Relaxed structures from a DFT study of the ligand transfer F* + SiCl4 → Cl* + SiFCl3, which hands Cl to a top Zn atom (originally bonded to 4 F and 1 O; already with 1 Cl in place of as many F) on fluorinated wurtzite ZnO(10-10), with 11.9 F per nm²

They can include metastable forms and reference structures, such as a clean host or a free molecule. Learned potentials proposed many of the starting structures, and made any amorphous part.

A slab (Cl5F31O48SiZn64), relaxed in r2SCAN+rVV10 with the first 72 atoms held:
149
Lattice="12.232 0 0 -5.4269 10.9622 0 0 0 30" pbc="T T F"
F 7.604 2.604 6
F 3.189 5.344 6
F -1.225 8.085 6
F 6.592 10.825 6
F 5.708 0.108 6.566
F 1.293 2.848 6.566
F 9.11 5.589 6.566
F 4.696 8.329 6.566
Zn 0.763 1.065 7.164
Zn 8.58 3.806 7.164
Zn 4.166 6.546 7.164
Zn -0.249 9.287 7.164
Zn 6.806 1.475 7.353
Zn 2.391 4.216 7.353
Zn -2.023 6.957 7.353
Zn 5.794 9.697 7.353
O 2.419 0.333 7.753
O 10.237 3.073 7.753
O 5.822 5.814 7.753
O 1.407 8.554 7.753
F 8.484 0.379 7.923
F 4.069 3.119 7.923
F -0.345 5.86 7.923
F 7.472 8.6 7.923
O 11.643 0.29 8.563
Zn 10.093 1.431 8.645
O 7.228 3.031 8.563
Zn 5.678 4.171 8.645
O 2.813 5.771 8.563
Zn 1.264 6.912 8.645
O -1.601 8.512 8.563
Zn -3.151 9.652 8.645
Zn 3.641 1.34 8.679
Zn -0.774 4.081 8.679
Zn 7.043 6.822 8.679
Zn 2.629 9.562 8.679
F 5.519 0.695 8.988
F 1.105 3.436 8.988
F 8.922 6.176 8.988
F 4.507 8.917 8.988
Zn 12.2 0.006 10.413
Zn 7.785 2.747 10.413
Zn 3.371 5.487 10.413
Zn -1.044 8.228 10.413
O 9.46 1.704 10.505
O 5.045 4.444 10.505
O 0.63 7.185 10.505
O -3.784 9.925 10.505
O 3.331 1.725 10.573
O -1.083 4.466 10.573
O 6.734 7.206 10.573
O 2.319 9.947 10.573
Zn 6.114 0.017 10.766
Zn 1.699 2.757 10.766
Zn -2.716 5.498 10.766
Zn 5.102 8.238 10.766
Zn 9.171 0.023 11.44
Zn 10.832 2.724 11.447
Zn 4.756 2.763 11.44
Zn 0.342 5.504 11.44
Zn 6.417 5.465 11.447
Zn -4.073 8.244 11.44
Zn 2.002 8.205 11.447
Zn -2.412 10.946 11.447
O 0.27 1.677 11.48
O 6.446 1.766 11.519
O 8.087 4.417 11.48
O 2.031 4.507 11.519
O -2.384 7.247 11.519
O 3.673 7.158 11.48
O -0.742 9.898 11.48
O 5.433 9.988 11.519
O 2.484 0.296 13.343
O 8.661 0.388 13.31
Zn 0.797 1.322 13.342
O 10.294 3.029 13.342
O 4.256 3.129 13.316
O -0.16 5.87 13.311
Zn 4.213 6.804 13.341
O 1.467 8.516 13.34
O 7.659 8.602 13.31
Zn -0.213 9.552 13.346
Zn 6.981 1.408 13.376
Zn 2.577 4.148 13.372
Zn 8.608 4.064 13.352
O 5.896 5.769 13.354
Zn -1.839 6.888 13.372
Zn 5.991 9.636 13.369
Zn -0.505 4.118 14.043
Zn 2.906 9.593 14.042
Zn 3.909 1.385 14.068
Zn 7.343 6.843 14.054
O 5.545 0.34 14.217
O 1.134 3.078 14.189
O 8.978 5.808 14.222
O 4.55 8.568 14.179
O 11.681 0.335 14.344
O 7.253 3.071 14.335
O 2.855 5.816 14.319
O -1.571 8.558 14.325
Zn 9.997 1.365 14.423
Zn 1.179 6.846 14.421
Zn -3.246 9.591 14.419
Zn 5.579 4.109 14.452
F 3.295 2.057 15.846
F 6.745 7.539 15.826
F 2.307 10.232 15.836
F -1.062 4.731 15.853
Zn 1.412 2.72 16.083
Zn 9.304 5.422 16.126
Zn 4.872 8.2 16.066
Zn 0.425 10.921 16.108
Zn 0.095 0.07 16.198
Zn 7.886 2.795 16.193
Zn 3.472 5.552 16.183
Zn -0.94 8.278 16.171
O 9.425 1.638 16.276
O 4.995 4.39 16.307
O 0.617 7.155 16.266
O -3.793 9.88 16.272
F 1.797 4.532 16.785
F 6.275 1.731 16.871
F -2.553 7.223 16.863
F 5.287 9.96 16.872
O 7.998 4.474 17.001
O 3.607 7.241 16.975
O 0.217 1.73 17.068
O -0.759 9.906 17.075
Zn 9.019 0.067 17.455
Zn 4.606 2.826 17.51
Zn 0.232 5.652 17.51
Zn 8.014 8.307 17.461
Zn 1.983 7.978 17.626
Zn 10.771 2.379 17.672
Zn 6.371 5.178 17.676
Zn -2.424 10.612 17.661
F 3.564 1.407 18.266
F 6.899 6.963 18.262
F 2.477 9.727 18.294
Cl -1.228 4.408 18.716
F 9.881 1.105 18.832
F 5.549 3.867 18.845
F 1.095 6.775 18.847
F -3.396 9.405 18.824
Cl 2.427 3.848 19.72
Cl 4.26 6.614 20.034
Si 3.272 5.157 21.035
Cl 4.564 4.146 22.206
Cl 1.808 5.972 22.153

A slab (Cl5F31O48SiZn64), relaxed in r2SCAN+rVV10 with the first 72 atoms held:
149
Lattice="12.232 0 0 -5.4269 10.9622 0 0 0 30" pbc="T T F"
F 7.604 2.604 6
F 3.189 5.344 6
F -1.225 8.085 6
F 6.592 10.825 6
F 5.708 0.108 6.566
F 1.293 2.848 6.566
F 9.11 5.589 6.566
F 4.696 8.329 6.566
Zn 0.763 1.065 7.164
Zn 8.58 3.806 7.164
Zn 4.166 6.546 7.164
Zn -0.249 9.287 7.164
Zn 6.806 1.475 7.353
Zn 2.391 4.216 7.353
Zn -2.023 6.957 7.353
Zn 5.794 9.697 7.353
O 2.419 0.333 7.753
O 10.237 3.073 7.753
O 5.822 5.814 7.753
O 1.407 8.554 7.753
F 8.484 0.379 7.923
F 4.069 3.119 7.923
F -0.345 5.86 7.923
F 7.472 8.6 7.923
O 11.643 0.29 8.563
Zn 10.093 1.431 8.645
O 7.228 3.031 8.563
Zn 5.678 4.171 8.645
O 2.813 5.771 8.563
Zn 1.264 6.912 8.645
O -1.601 8.512 8.563
Zn -3.151 9.652 8.645
Zn 3.641 1.34 8.679
Zn -0.774 4.081 8.679
Zn 7.043 6.822 8.679
Zn 2.629 9.562 8.679
F 5.519 0.695 8.988
F 1.105 3.436 8.988
F 8.922 6.176 8.988
F 4.507 8.917 8.988
Zn 12.2 0.006 10.413
Zn 7.785 2.747 10.413
Zn 3.371 5.487 10.413
Zn -1.044 8.228 10.413
O 9.46 1.704 10.505
O 5.045 4.444 10.505
O 0.63 7.185 10.505
O -3.784 9.925 10.505
O 3.331 1.725 10.573
O -1.083 4.466 10.573
O 6.734 7.206 10.573
O 2.319 9.947 10.573
Zn 6.114 0.017 10.766
Zn 1.699 2.757 10.766
Zn -2.716 5.498 10.766
Zn 5.102 8.238 10.766
Zn 9.171 0.023 11.44
Zn 10.832 2.724 11.447
Zn 4.756 2.763 11.44
Zn 0.342 5.504 11.44
Zn 6.417 5.465 11.447
Zn -4.073 8.244 11.44
Zn 2.002 8.205 11.447
Zn -2.412 10.946 11.447
O 0.27 1.677 11.48
O 6.446 1.766 11.519
O 8.087 4.417 11.48
O 2.031 4.507 11.519
O -2.384 7.247 11.519
O 3.673 7.158 11.48
O -0.742 9.898 11.48
O 5.433 9.988 11.519
O 2.48 0.295 13.338
O 8.662 0.386 13.31
Zn 0.796 1.326 13.346
O 10.298 3.031 13.344
O 4.248 3.133 13.307
O 5.891 5.777 13.345
O -0.162 5.873 13.312
Zn 4.203 6.803 13.344
O 1.466 8.517 13.341
O 7.659 8.601 13.309
Zn -0.215 9.551 13.347
Zn 6.984 1.405 13.374
Zn 8.615 4.069 13.352
Zn 2.57 4.153 13.376
Zn -1.84 6.893 13.377
Zn 5.986 9.63 13.371
Zn 3.91 1.382 14.049
Zn -0.503 4.12 14.048
Zn 2.903 9.595 14.046
Zn 7.343 6.842 14.051
O 5.546 0.342 14.214
O 1.134 3.081 14.203
O 8.979 5.809 14.23
O 4.543 8.563 14.191
O 11.673 0.335 14.333
O 7.259 3.07 14.327
O 2.838 5.823 14.331
O -1.561 8.556 14.341
Zn 9.994 1.366 14.425
Zn 5.586 4.108 14.422
Zn 1.161 6.859 14.431
Zn -3.241 9.59 14.417
F 3.298 2.04 15.825
F 6.743 7.53 15.822
F 2.285 10.232 15.836
F -1.051 4.763 15.854
Zn 1.42 2.707 16.098
Zn 9.3 5.434 16.142
Zn 4.866 8.182 16.076
Zn 0.408 10.934 16.11
Zn 0.082 0.059 16.187
Zn 7.882 2.803 16.189
Zn 3.473 5.543 16.183
Zn -0.946 8.304 16.207
O 9.41 1.634 16.273
O 5.007 4.389 16.262
O 0.616 7.171 16.288
O -3.8 9.884 16.257
F 6.267 1.741 16.886
F 1.845 4.486 16.864
F -2.562 7.238 16.876
F 5.267 9.956 16.859
O 7.991 4.478 17.007
O 3.661 7.197 17.04
O 0.199 1.721 17.052
O -0.81 9.958 17.077
Zn 9 0.057 17.449
Zn 4.597 2.846 17.47
Zn 0.241 5.628 17.496
Zn 7.992 8.32 17.45
Zn 2.016 7.939 17.642
Zn 10.76 2.363 17.676
Zn 6.357 5.195 17.654
Zn -2.463 10.675 17.683
F 3.473 1.511 18.258
F 6.892 6.969 18.262
F 2.459 9.706 18.284
Cl -1.226 4.395 18.71
F 9.856 1.094 18.828
F 5.405 3.974 18.819
F 1.229 6.635 18.823
F -3.52 9.5 18.804
Cl -1.054 7.997 20.182
Cl 3.293 0.013 21.148
Cl -4.037 8.27 21.629
Si -2.153 8.994 21.569
Cl -1.286 8.712 23.375

A slab (Cl2F30O48Zn64), relaxed in r2SCAN+rVV10 with the first 72 atoms held:
144
Lattice="12.232 0 0 -5.4269 10.9622 0 0 0 30" pbc="T T F"
F 7.604 2.604 6
F 3.189 5.344 6
F -1.225 8.085 6
F 6.592 10.825 6
F 5.708 0.108 6.566
F 1.293 2.848 6.566
F 9.11 5.589 6.566
F 4.696 8.329 6.566
Zn 0.763 1.065 7.164
Zn 8.58 3.806 7.164
Zn 4.166 6.546 7.164
Zn -0.249 9.287 7.164
Zn 6.806 1.475 7.353
Zn 2.391 4.216 7.353
Zn -2.023 6.957 7.353
Zn 5.794 9.697 7.353
O 2.419 0.333 7.753
O 10.237 3.073 7.753
O 5.822 5.814 7.753
O 1.407 8.554 7.753
F 8.484 0.379 7.923
F 4.069 3.119 7.923
F -0.345 5.86 7.923
F 7.472 8.6 7.923
O 11.643 0.29 8.563
Zn 10.093 1.431 8.645
O 7.228 3.031 8.563
Zn 5.678 4.171 8.645
O 2.813 5.771 8.563
Zn 1.264 6.912 8.645
O -1.601 8.512 8.563
Zn -3.151 9.652 8.645
Zn 3.641 1.34 8.679
Zn -0.774 4.081 8.679
Zn 7.043 6.822 8.679
Zn 2.629 9.562 8.679
F 5.519 0.695 8.988
F 1.105 3.436 8.988
F 8.922 6.176 8.988
F 4.507 8.917 8.988
Zn 12.2 0.006 10.413
Zn 7.785 2.747 10.413
Zn 3.371 5.487 10.413
Zn -1.044 8.228 10.413
O 9.46 1.704 10.505
O 5.045 4.444 10.505
O 0.63 7.185 10.505
O -3.784 9.925 10.505
O 3.331 1.725 10.573
O -1.083 4.466 10.573
O 6.734 7.206 10.573
O 2.319 9.947 10.573
Zn 6.114 0.017 10.766
Zn 1.699 2.757 10.766
Zn -2.716 5.498 10.766
Zn 5.102 8.238 10.766
Zn 9.171 0.023 11.44
Zn 10.832 2.724 11.447
Zn 4.756 2.763 11.44
Zn 0.342 5.504 11.44
Zn 6.417 5.465 11.447
Zn -4.073 8.244 11.44
Zn 2.002 8.205 11.447
Zn -2.412 10.946 11.447
O 0.27 1.677 11.48
O 6.446 1.766 11.519
O 8.087 4.417 11.48
O 2.031 4.507 11.519
O -2.384 7.247 11.519
O 3.673 7.158 11.48
O -0.742 9.898 11.48
O 5.433 9.988 11.519
O 2.481 0.293 13.343
O 8.661 0.386 13.307
Zn 0.799 1.328 13.346
O 10.297 3.035 13.344
O 4.247 3.131 13.308
O 5.893 5.776 13.347
O -0.161 5.875 13.309
Zn 4.204 6.8 13.345
O 1.464 8.515 13.338
O 7.662 8.6 13.312
Zn -0.216 9.552 13.348
Zn 6.982 1.406 13.373
Zn 8.611 4.071 13.353
Zn 2.572 4.153 13.375
Zn -1.842 6.893 13.377
Zn 5.989 9.626 13.37
Zn -0.504 4.124 14.044
Zn 2.907 9.591 14.034
Zn 3.909 1.383 14.058
Zn 7.343 6.84 14.06
O 5.545 0.343 14.212
O 1.133 3.085 14.205
O 8.981 5.809 14.23
O 4.546 8.56 14.191
O 11.676 0.334 14.331
O 7.251 3.073 14.321
O 2.838 5.821 14.332
O -1.56 8.555 14.343
Zn 9.997 1.364 14.414
Zn 5.579 4.111 14.43
Zn 1.162 6.857 14.429
Zn -3.24 9.587 14.425
F 3.292 2.048 15.834
F -1.033 4.792 15.848
F 6.738 7.538 15.825
F 2.291 10.219 15.82
Zn 1.417 2.728 16.102
Zn 9.308 5.432 16.145
Zn 4.862 8.184 16.08
Zn 0.425 10.932 16.106
Zn 0.088 0.06 16.183
Zn 7.882 2.808 16.18
Zn 3.449 5.556 16.192
Zn -0.929 8.292 16.201
O 9.41 1.64 16.259
O 4.979 4.397 16.265
O 0.635 7.161 16.293
O -3.799 9.881 16.273
F 6.266 1.747 16.876
F 1.813 4.507 16.902
F -2.547 7.233 16.878
F 5.271 9.96 16.854
O 0.204 1.722 17.048
O 7.962 4.495 16.971
O 3.63 7.22 17.038
O -0.786 9.945 17.067
Zn 9.009 0.077 17.435
Zn 4.597 2.84 17.473
Zn 0.202 5.653 17.525
Zn 8.011 8.318 17.474
Zn 6.34 5.204 17.643
Zn 10.761 2.354 17.664
Zn 2.006 7.984 17.66
Zn -2.443 10.656 17.667
F 3.502 1.479 18.268
F 6.885 6.974 18.26
F 2.451 9.771 18.272
Cl -1.343 4.383 18.665
F 9.864 1.096 18.827
F 5.406 3.976 18.816
F -3.395 9.43 18.825
Cl 0.983 6.859 19.333
